Relaxed structures: P312 SrGeTeO6(11-22) on Fd-3m C(111)

1 cell of SrGeTeO6(11-22) on 12 of C(111), with [11-2-3] along [01-1]; the film is strained by +2.0% and −0.7% in the plane and −0.3% along its normal. The learned potential PET-MAD placed the film on the substrate, for up to three pairs of terminations. DFT then relaxed up to 6 Å on each side of the interface, with the rest of the substrate held and the rest of the film rigid, and the same atoms of each slab alone.

The interface (168 C, 10 Ge, 12 H, 60 O, 10 Sr and 10 Te atoms), relaxed in r2SCAN+rVV10:
270
Lattice="-3.7747 -6.5379 0 7.5494 -4.3586 0 0 0 48" pbc="T T F"
H 1.26 -7.991 7.058
H 3.776 -7.991 7.058
H -2.515 -5.812 7.058
H 0.002 -5.812 7.058
H 2.518 -5.812 7.058
H 5.035 -5.812 7.058
H -1.257 -3.633 7.058
H 1.26 -3.632 7.058
H 3.776 -3.632 7.058
H 6.293 -3.633 7.058
H 0.002 -1.453 7.058
H 2.518 -1.453 7.058
C 1.259 -7.991 8.159
C 3.775 -7.991 8.159
C -2.516 -5.812 8.159
C 0 -5.812 8.159
C 2.517 -5.812 8.159
C 5.033 -5.812 8.159
C -1.258 -3.633 8.159
C 1.259 -3.633 8.159
C 3.775 -3.633 8.159
C 6.292 -3.633 8.159
C 0 -1.453 8.159
C 2.517 -1.453 8.159
C 3.775 -9.444 8.643
C 0.001 -7.265 8.643
C 2.517 -7.265 8.643
C 5.034 -7.265 8.643
C -1.258 -5.086 8.643
C 1.259 -5.086 8.643
C 3.775 -5.086 8.643
C 6.292 -5.086 8.643
C 0.001 -2.906 8.643
C 2.517 -2.906 8.643
C 5.034 -2.906 8.643
C 1.259 -0.727 8.643
C 3.775 -9.444 10.185
C 0 -7.265 10.185
C 2.517 -7.265 10.185
C 5.033 -7.265 10.185
C -1.258 -5.085 10.185
C 1.258 -5.085 10.185
C 3.775 -5.085 10.185
C 6.291 -5.085 10.185
C 0 -2.906 10.185
C 2.517 -2.906 10.185
C 5.033 -2.906 10.185
C 1.258 -0.727 10.185
C 2.517 -8.718 10.697
C -1.258 -6.538 10.697
C 1.259 -6.538 10.697
C 3.775 -6.538 10.697
C -2.516 -4.359 10.697
C 0 -4.359 10.697
C 2.517 -4.359 10.697
C 5.033 -4.359 10.697
C -1.258 -2.18 10.697
C 1.259 -2.18 10.697
C 3.775 -2.18 10.697
C 0 -0.001 10.697
C 2.516 -8.717 12.235
C -1.258 -6.538 12.235
C 1.258 -6.538 12.235
C 3.775 -6.538 12.235
C -2.516 -4.359 12.235
C 0 -4.359 12.235
C 2.517 -4.359 12.235
C 5.033 -4.359 12.235
C -1.258 -2.179 12.235
C 1.258 -2.179 12.235
C 3.775 -2.179 12.235
C 0 0 12.235
C 1.258 -7.991 12.748
C 3.775 -7.991 12.748
C -2.516 -5.811 12.748
C 0 -5.811 12.748
C 2.517 -5.811 12.748
C 5.033 -5.811 12.748
C -1.258 -3.632 12.748
C 1.258 -3.632 12.748
C 3.775 -3.632 12.748
C 6.291 -3.632 12.748
C 0 -1.453 12.748
C 2.516 -1.453 12.748
C 1.258 -7.991 14.289
C 3.775 -7.991 14.289
C -2.516 -5.811 14.289
C 0 -5.811 14.289
C 2.517 -5.811 14.289
C 5.033 -5.811 14.289
C -1.258 -3.632 14.289
C 1.258 -3.632 14.289
C 3.775 -3.632 14.289
C 6.291 -3.632 14.289
C 0 -1.453 14.289
C 2.516 -1.453 14.289
C 3.775 -9.444 14.803
C 0 -7.264 14.803
C 2.516 -7.264 14.803
C 5.033 -7.264 14.803
C -1.258 -5.085 14.803
C 1.258 -5.085 14.803
C 3.775 -5.085 14.803
C 6.291 -5.085 14.803
C 0 -2.906 14.803
C 2.516 -2.906 14.803
C 5.033 -2.906 14.803
C 1.258 -0.726 14.803
C 3.775 -9.444 16.344
C 0 -7.264 16.344
C 2.516 -7.264 16.344
C 5.033 -7.264 16.344
C -1.258 -5.085 16.344
C 1.258 -5.085 16.344
C 3.775 -5.085 16.344
C 6.291 -5.085 16.344
C 0 -2.906 16.344
C 2.516 -2.906 16.344
C 5.033 -2.906 16.344
C 1.258 -0.726 16.344
C 2.516 -8.717 16.858
C -1.258 -6.538 16.858
C 1.258 -6.538 16.858
C 3.775 -6.538 16.858
C -2.516 -4.359 16.858
C 0 -4.359 16.858
C 2.517 -4.359 16.858
C 5.033 -4.359 16.858
C -1.258 -2.179 16.858
C 1.258 -2.179 16.858
C 3.775 -2.179 16.858
C 0 0 16.858
C 2.511 -8.717 18.402
C 5.035 -8.711 18.393
C -1.26 -6.534 18.405
C 1.258 -6.536 18.418
C 3.775 -6.539 18.388
C 0.005 -4.361 18.412
C 2.516 -4.359 18.418
C 5.031 -4.364 18.404
C -1.259 -2.178 18.408
C 1.259 -2.176 18.425
C 3.772 -2.181 18.427
C 0.001 -0.004 18.404
C -1.264 -7.984 18.88
C 1.256 -7.992 18.908
C 3.77 -7.98 18.895
C -2.516 -5.801 18.889
C -0.001 -5.81 18.895
C 2.526 -5.815 18.914
C 5.024 -5.821 18.917
C -1.246 -3.63 18.91
C 1.263 -3.634 18.92
C 3.776 -3.642 18.915
C 6.286 -3.637 18.891
C 0 -1.455 18.914
C 3.777 -7.973 20.421
C -1.259 -3.64 20.447
C -2.514 -5.82 20.451
C 2.506 -5.805 20.472
C 5.045 -5.826 20.509
C 3.775 -3.616 20.533
C 6.27 -3.642 20.471
C -1.26 -7.986 20.636
C 1.255 -7.986 20.621
C 0.004 -5.814 20.586
C 1.272 -3.632 20.621
C -0.003 -1.436 20.56
C -2.515 -7.261 20.825
C 1.271 -9.439 20.853
C 3.753 -9.419 20.907
C 0.004 -7.261 20.864
C 5.049 -7.307 20.923
C -1.277 -5.074 20.933
C 1.255 -5.082 20.858
C 6.285 -5.089 20.904
C 2.522 -2.895 20.887
C 2.547 -7.234 21.012
C 3.764 -5.095 21.031
C -0.019 -2.904 21.087
O 3.728 -9.312 22.251
O 3.697 -5.159 22.438
O -0.145 -2.943 22.477
Ge 2.941 -6.91 23.028
Te -1.964 -4.227 23
Sr 6.11 -4.378 23.447
O 1.945 -8.443 23.67
O -0.518 -7.259 23.978
O 4.484 -7.289 23.991
O -2.701 -5.79 23.957
O 2.053 -6.104 24.439
O -0.796 -4.435 24.589
Sr 1.559 -3.61 24.979
Te 0.966 -7.663 25.077
Ge -1.482 -6.177 25.19
O 3.993 -2.87 25.55
O 1.206 -1.227 25.612
O 6.206 -4.435 25.827
O 0.006 -6.506 26.3
O 2.155 -8.18 26.518
O -2.481 -5.489 26.654
Sr 4.547 -7.383 26.895
Ge 5.142 -3.354 26.975
Te 0.138 -0.478 26.992
O 4.083 -4.904 27.367
O -0.662 -2.206 27.396
O 1.56 -3.769 27.613
O 2.823 -10.287 28.141
O 4.113 -2.635 28.382
O 1.263 -1.035 28.413
Sr -0.134 -6.733 28.811
Te 3.02 -4.194 28.81
Ge 0.488 -2.733 28.809
O 2.275 -5.966 29.188
O -0.582 -4.273 29.218
O 4.467 -7.463 29.471
O 1.939 -3.102 29.983
O -0.546 -1.987 30.224
O 4.154 -4.746 30.255
Ge 3.378 -6.444 30.651
Sr 6.531 -3.906 30.652
Te -1.639 -3.546 30.652
O -2.384 -5.318 31.03
O 2.309 -7.984 31.06
O -0.192 -6.815 31.313
O 4.829 -6.812 31.825
O 2.344 -5.698 32.066
O -0.505 -4.098 32.097
Te 1.251 -7.256 32.494
Ge -1.281 -5.796 32.493
Sr 1.873 -3.258 32.495
O -2.35 -7.336 32.902
O 4.281 -2.491 32.872
O 6.473 -3.988 33.155
O 0.17 -6.165 33.667
O 2.385 -7.809 33.939
O -2.315 -5.05 33.908
Ge 1.61 -9.507 34.335
Sr 4.763 -6.969 34.337
Te -3.407 -6.609 34.336
O 4.315 -4.509 34.744
O -0.378 -1.843 34.714
O 1.814 -3.34 34.998
O 3.02 -9.947 35.551
O 0.578 -8.764 35.74
O -2.257 -7.168 35.789
Sr 0.118 -6.266 36.056
Te 3.272 -3.774 36.193
Ge 0.727 -2.327 36.167
O -0.356 -3.833 36.545
O 2.476 -5.489 36.623
O 4.723 -6.94 36.78
O 2.145 -2.734 37.369
O 4.376 -4.295 37.697
O -0.223 -1.645 37.692
Ge 3.629 -6.026 38.039
Te -1.443 -3.139 38.002
O -2.254 -4.872 38.206
Sr 2.99 -10.162 38.308
O 2.58 -7.598 38.305
O -0.106 -6.626 38.443
O 5.023 -6.458 39.204
O 2.489 -5.411 39.484
O -0.396 -3.876 39.486
Te 1.335 -6.96 39.647
Ge -1.194 -5.614 39.602
Sr 1.937 -2.515 39.739
O -2.462 -6.683 40.081
O 1.004 -8.676 40.212
O 0.175 -6.041 40.872

The strained slab of P312 SrGeTeO6(11-22) alone (10 Ge, 60 O, 10 Sr and 10 Te atoms), relaxed in r2SCAN+rVV10:
90
Lattice="-3.7747 -6.5379 0 7.5494 -4.3586 0 0 0 32" pbc="T T F"
O 4.344 -7.557 6.727
O -0.505 -2.636 7.364
O 3.579 -4.944 7.504
Sr 5.931 -4.233 7.841
Te -1.841 -3.737 7.943
Ge 3.29 -6.572 7.988
O 2.171 -8.123 8.094
O -2.598 -5.503 8.096
O -0.424 -7.164 8.375
O 4.712 -7.009 9.144
O -0.684 -4.483 9.294
Sr 1.745 -3.564 9.274
O 2.11 -6.028 9.378
Ge -1.503 -6.186 9.548
Te 1.009 -7.585 9.571
O 4.117 -2.855 9.856
O 1.144 -1.155 9.887
O 6.237 -4.367 10.215
O -0.156 -6.676 10.792
O 2.145 -8.18 11.021
O -2.54 -5.464 10.966
Ge 5.17 -3.333 11.401
Te 0.142 -0.463 11.391
Sr 4.488 -7.386 11.524
O 4.113 -4.865 11.795
O -0.646 -2.175 11.82
O 1.587 -3.732 12.039
O 2.844 -10.261 12.569
O 4.134 -2.609 12.809
O 1.284 -1.008 12.841
Sr -0.112 -6.707 13.238
Te 3.041 -4.167 13.238
Ge 0.509 -2.706 13.237
O 2.296 -5.94 13.616
O -0.56 -4.246 13.645
O 4.488 -7.437 13.899
O 1.96 -3.075 14.411
O 4.175 -4.719 14.683
O -0.525 -1.961 14.651
Ge 3.399 -6.417 15.079
Sr 6.553 -3.88 15.08
Te -1.618 -3.519 15.08
O 2.33 -7.957 15.487
O -2.363 -5.292 15.458
O -0.171 -6.789 15.741
O 4.85 -6.786 16.253
O 2.365 -5.672 16.494
O -0.484 -4.071 16.525
Te 1.273 -7.23 16.922
Ge -1.259 -5.769 16.921
Sr 1.894 -3.232 16.922
O 0.527 -9.003 17.3
O -2.329 -7.309 17.329
O 6.494 -3.962 17.583
O 0.192 -6.138 18.095
O -2.293 -5.024 18.335
O 2.406 -7.782 18.367
Ge 1.631 -9.48 18.763
Sr 4.784 -6.943 18.764
Te -3.386 -6.582 18.764
O -0.357 -1.817 19.142
O 4.336 -4.482 19.172
O 1.835 -3.314 19.425
O 3.042 -9.921 19.978
O 0.599 -8.738 20.168
O -2.236 -7.142 20.216
Sr 0.14 -6.239 20.484
Te 3.293 -3.747 20.621
Ge 0.748 -2.3 20.595
O -0.334 -3.807 20.973
O 2.497 -5.463 21.05
O 4.744 -6.913 21.208
O 2.167 -2.708 21.796
O 4.398 -4.269 22.125
O -0.202 -1.618 22.12
Te -1.421 -3.112 22.43
Ge 3.651 -5.999 22.467
O -2.233 -4.846 22.634
Sr 3.012 -10.135 22.735
O 2.602 -7.572 22.733
O -0.085 -6.6 22.87
O 5.044 -6.432 23.632
O 2.51 -5.385 23.912
O -0.375 -3.85 23.914
Ge -1.173 -5.587 24.03
Te 1.356 -6.933 24.075
Sr 1.958 -2.489 24.166
O -2.441 -6.657 24.508
O 1.026 -8.65 24.64
O 0.197 -6.014 25.299
